Relaxed structures: R-3m CdCl2(0001) on Fm-3m Tl2PtCl6(111)

3 cells of CdCl2(0001) on 1 of Tl2PtCl6(111), with [1-100] along [10-1]; the film is strained by +3.1% and +3.1% in the plane and −3.0% along its normal. The learned potential PET-MAD placed the film on the substrate, for up to three pairs of terminations. DFT then relaxed up to 6 Å on each side of the interface, with the rest of the substrate held and the rest of the film rigid, and the same atoms of each slab alone.

The interface (12 Cd, 48 Cl, 4 Pt and 8 Tl atoms), relaxed in r2SCAN+rVV10:
72
Lattice="6.8572 0 0 -3.4286 5.9385 0 0 0 56" pbc="T T F"
Cl 1.657 0.954 6.809
Cl 5.207 0.952 6.809
Cl 3.431 4.026 6.813
Tl 0.015 3.957 6.91
Pt -3.427 5.936 8.144
Cl -0.006 1.898 9.508
Cl -1.787 4.986 9.512
Cl 1.783 4.987 9.504
Tl 3.428 1.979 9.564
Tl 0 0 12.387
Cl 3.429 0.079 12.443
Cl 1.783 2.93 12.443
Cl 5.074 2.93 12.443
Pt 3.429 1.98 13.787
Cl 1.783 1.029 15.13
Cl 5.074 1.029 15.13
Cl 3.429 3.88 15.13
Tl 0 3.959 15.186
Tl 3.429 1.98 17.986
Cl 0 2.059 18.042
Cl -1.646 4.909 18.042
Cl 1.646 4.909 18.042
Pt 0 3.959 19.386
Cl -1.646 3.009 20.729
Cl 1.646 3.009 20.729
Cl 0 5.859 20.729
Tl 0 0 20.785
Tl 0.004 3.965 23.641
Cl 1.64 0.948 23.66
Cl 5.225 0.953 23.656
Cl 3.427 4.053 23.662
Pt 0.001 0.007 25.032
Tl 3.434 1.985 26.129
Cl 0.003 1.916 26.356
Cl -1.778 4.99 26.361
Cl 1.775 4.995 26.359
Cl -0.003 3.986 29.447
Cl -0.004 0.028 29.493
Cl 3.425 2.007 29.463
Cd 4.577 0.011 30.837
Cd 1.12 2.007 30.837
Cd -2.28 4.003 30.836
Cl 2.3 0.038 32.205
Cl -1.164 2.019 32.205
Cl 2.282 3.966 32.205
Cl 4.57 0.03 35.095
Cl 1.142 2.009 35.095
Cl -2.287 3.989 35.095
Cd 2.285 0.031 36.474
Cd -1.144 2.01 36.474
Cd 2.285 3.99 36.474
Cl -0.001 0.032 37.852
Cl 3.428 2.011 37.852
Cl -0.001 3.991 37.852
Cl 2.284 0.03 40.714
Cl -1.144 2.009 40.714
Cl 2.284 3.989 40.714
Cd -0.001 0.031 42.093
Cd 3.428 2.01 42.093
Cd -0.001 3.99 42.093
Cl 4.571 0.032 43.471
Cl 1.142 2.011 43.471
Cl -2.286 3.991 43.471
Cl -0.003 0.032 46.398
Cl 3.426 2.012 46.398
Cl -0.003 3.991 46.398
Cd 4.569 0.034 47.773
Cd 1.141 2.013 47.773
Cd -2.288 3.993 47.773
Cl 2.283 0.034 49.155
Cl -1.146 2.013 49.155
Cl 2.283 3.993 49.155

The strained slab of R-3m CdCl2(0001) alone (12 Cd and 24 Cl atoms), relaxed in r2SCAN+rVV10:
36
Lattice="6.8572 0 0 -3.4286 5.9385 0 0 0 33.6" pbc="T T F"
Cl -0.001 0.033 6.93
Cl 3.427 2.012 6.93
Cl -0.001 3.992 6.93
Cd 4.572 0.034 8.311
Cd 1.144 2.013 8.311
Cd -2.285 3.993 8.311
Cl 2.287 0.034 9.686
Cl -1.141 2.014 9.686
Cl 2.287 3.993 9.686
Cl 4.574 0.034 12.61
Cl 1.145 2.013 12.61
Cl -2.284 3.993 12.61
Cd 2.288 0.035 13.989
Cd -1.14 2.014 13.989
Cd 2.288 3.994 13.989
Cl 0.003 0.035 15.368
Cl 3.431 2.015 15.368
Cl 0.003 3.994 15.368
Cl 2.288 0.034 18.229
Cl -1.141 2.013 18.229
Cl 2.288 3.993 18.229
Cd 0.002 0.035 19.608
Cd 3.431 2.014 19.608
Cd 0.002 3.994 19.608
Cl 4.574 0.035 20.987
Cl 1.146 2.015 20.987
Cl -2.283 3.994 20.987
Cl 0.001 0.036 23.913
Cl 3.429 2.015 23.913
Cl 0.001 3.995 23.913
Cd 4.573 0.037 25.288
Cd 1.144 2.017 25.288
Cd -2.284 3.996 25.288
Cl 2.286 0.037 26.67
Cl -1.143 2.017 26.67
Cl 2.286 3.996 26.67
